Relaxed crystal structures

GdCoSi3 (I4mm), relaxed in r2SCAN:
{"group": "I4mm", "cell": {"a": 4.053, "c": 9.51}, "sites": [["Gd", "2a", 0, 0, 0], ["Co", "2a", 0, 0, 0.3426], ["Si", "2a", 0, 0, 0.5748], ["Si", "4b", 0, 0.5, 0.2418]]}

CeIrSi3 (I4mm), relaxed in r2SCAN:
{"group": "I4mm", "cell": {"a": 4.237, "c": 9.831}, "sites": [["Ce", "2a", 0, 0, 0], ["Ir", "2a", 0, 0, 0.3426], ["Si", "2a", 0, 0, 0.583], ["Si", "4b", 0, 0.5, 0.2336]]}

LaPtAlSi2 (I4mm), relaxed in r2SCAN:
{"group": "I4mm", "cell": {"a": 4.374, "c": 9.96}, "sites": [["La", "2a", 0, 0, 0], ["Pt", "2a", 0, 0, 0.3509], ["Al", "2a", 0, 0, 0.5995], ["Si", "4b", 0, 0.5, 0.2429]]}

LaIrPtSi2 (I4mm), relaxed in r2SCAN:
{"group": "I4mm", "cell": {"a": 4.283, "c": 10.04}, "sites": [["La", "2a", 0, 0, 0], ["Ir", "2a", 0, 0, 0.3613], ["Pt", "2a", 0, 0, 0.634], ["Si", "4b", 0, 0.5, 0.252]]}

AcIrSi3 (I4mm), relaxed in r2SCAN:
{"group": "I4mm", "cell": {"a": 4.37, "c": 9.945}, "sites": [["Ac", "2a", 0, 0, 0], ["Ir", "2a", 0, 0, 0.347], ["Si", "2a", 0, 0, 0.5925], ["Si", "4b", 0, 0.5, 0.2411]]}

LaPtGaSi2 (I4mm), relaxed in r2SCAN:
{"group": "I4mm", "cell": {"a": 4.361, "c": 10.002}, "sites": [["La", "2a", 0, 0, 0], ["Pt", "2a", 0, 0, 0.3446], ["Ga", "2a", 0, 0, 0.5963], ["Si", "4b", 0, 0.5, 0.2402]]}

LaPtZnSi2 (I4mm), relaxed in r2SCAN:
{"group": "I4mm", "cell": {"a": 4.311, "c": 10.1}, "sites": [["La", "2a", 0, 0, 0], ["Pt", "2a", 0, 0, 0.3488], ["Zn", "2a", 0, 0, 0.6012], ["Si", "4b", 0, 0.5, 0.2424]]}

LaPtAuSi2 (I4mm), relaxed in r2SCAN:
{"group": "I4mm", "cell": {"a": 4.369, "c": 10.138}, "sites": [["La", "2a", 0, 0, 0], ["Pt", "2a", 0, 0, 0.3519], ["Au", "2a", 0, 0, 0.6281], ["Si", "4b", 0, 0.5, 0.2511]]}
